Relaxed surfaces of MoSb2S (P-1)

Miller indices refer to the conventional cell with roughly a = 6.6 Å, b = 6.5 Å, c = 9.3 Å, alpha = 80.0°, beta = 94.2°, gamma = 90.0°. A slab's termination, or an adsorbate's site, needn't be the most stable one. Unless it was free, the lattice is the bulk crystal's, which may come from another functional.

A (001) slab (4 Mo, 4 S and 8 Sb atoms), relaxed in RPBE with the first 6 atoms held:
16
Lattice="6.5055 0 0 0.0013 6.6959 0 0 0 21.5354" pbc="T T F"
Sb 2.703 4.701 5.667
Sb 5.43 4.699 5.67
Sb 2.263 2.201 6.953
Sb 5.866 2.199 6.957
S 0.815 6.258 9.575
S 4.068 6.262 9.572
Sb 2.436 2.949 9.927
Sb 5.698 2.949 9.929
Mo 2.439 5.58 11.162
Mo 5.697 5.58 11.163
Mo 0.814 1.082 11.422
Mo 4.067 1.071 11.431
Sb 4.067 3.728 12.723
Sb 0.815 3.742 12.789
S 2.437 0.424 13.036
S 5.696 0.426 13.036

A (001) slab with H added as an adsorbate (1 H, 4 Mo, 4 S and 8 Sb atoms), relaxed in RPBE with the first 6 atoms held:
17
Lattice="6.5055 0 0 0.0013 6.6959 0 0 0 21.5354" pbc="T T F"
Sb 2.703 4.701 5.667
Sb 5.43 4.699 5.67
Sb 2.263 2.201 6.953
Sb 5.866 2.199 6.957
S 0.815 6.258 9.575
S 4.068 6.262 9.572
Sb 2.482 2.953 9.852
Sb 5.654 2.952 9.855
Mo 2.442 5.58 11.163
Mo 5.694 5.581 11.164
Mo 0.815 1.119 11.398
Mo 4.066 1.099 11.397
Sb 0.816 3.745 12.658
Sb 4.068 3.737 12.778
S 2.446 0.445 13.01
S 5.688 0.447 13.01
H 0.808 4.027 14.359

A (001) slab with H added as an adsorbate (1 H, 4 Mo, 4 S and 8 Sb atoms), relaxed in RPBE with the first 12 atoms held:
17
Lattice="6.5055 0 0 0.0013 6.6959 0 0 0 21.5354" pbc="T T F"
S 2.437 0.442 6.017
S 5.698 0.445 6.016
Sb 0.816 3.744 6.271
Sb 4.067 3.734 6.321
Mo 0.815 1.096 7.633
Mo 4.067 1.084 7.623
Mo 2.44 5.586 7.881
Mo 5.696 5.588 7.879
Sb 2.446 2.956 9.173
Sb 5.692 2.959 9.166
S 0.815 6.258 9.46
S 4.068 6.262 9.464
Sb 2.37 2.177 12.084
Sb 5.965 2.314 12.15
Sb 2.768 4.834 13.127
Sb 5.629 4.608 13.638
H 2.435 4.356 14.766

A (001) slab with H added as an adsorbate (1 H, 4 Mo, 4 S and 8 Sb atoms), relaxed in RPBE with the first 12 atoms held:
17
Lattice="6.5055 0 0 0.0013 6.6959 0 0 0 21.5354" pbc="T T F"
S 2.437 0.442 6.017
S 5.698 0.445 6.016
Sb 0.816 3.744 6.271
Sb 4.067 3.734 6.321
Mo 0.815 1.096 7.633
Mo 4.067 1.084 7.623
Mo 2.44 5.586 7.881
Mo 5.696 5.588 7.879
Sb 2.446 2.956 9.173
Sb 5.692 2.959 9.166
S 0.815 6.258 9.46
S 4.068 6.262 9.464
Sb 2.553 2.054 12.021
Sb 5.46 2.208 12.16
H 2.465 5.609 12.649
Sb 5.781 4.668 13.373
Sb 2.141 4.313 13.759

A (001) slab with OH added as an adsorbate (1 H, 4 Mo, 1 O, 4 S and 8 Sb atoms), relaxed in RPBE with the first 6 atoms held:
18
Lattice="6.5055 0 0 0.0013 6.6959 0 0 0 21.5354" pbc="T T F"
Sb 2.703 4.701 5.667
Sb 5.43 4.699 5.67
Sb 2.263 2.201 6.953
Sb 5.866 2.199 6.957
S 0.815 6.258 9.575
S 4.068 6.262 9.572
Sb 2.41 2.947 9.878
Sb 5.724 2.947 9.879
Mo 2.438 5.582 11.167
Mo 5.698 5.582 11.168
Mo 0.815 1.092 11.409
Mo 4.067 1.091 11.434
Sb 4.069 3.705 12.648
Sb 0.817 3.748 12.771
S 2.428 0.429 13.03
S 5.707 0.43 13.03
O 4.073 3.865 14.657
H 4.08 4.804 14.918

A (001) slab with OH added as an adsorbate (1 H, 4 Mo, 1 O, 4 S and 8 Sb atoms), relaxed in RPBE with the first 12 atoms held:
18
Lattice="6.5055 0 0 0.0013 6.6959 0 0 0 21.5354" pbc="T T F"
S 2.437 0.442 6.017
S 5.698 0.445 6.016
Sb 0.816 3.744 6.271
Sb 4.067 3.734 6.321
Mo 0.815 1.096 7.633
Mo 4.067 1.084 7.623
Mo 2.44 5.586 7.881
Mo 5.696 5.588 7.879
Sb 2.446 2.956 9.173
Sb 5.692 2.959 9.166
S 0.815 6.258 9.46
S 4.068 6.262 9.464
Sb 2.517 2.224 12.098
Sb 5.42 2.394 12.155
Sb 2.099 4.948 13.067
Sb 5.747 4.762 13.546
O 2.595 4.692 15.027
H 1.885 4.21 15.485
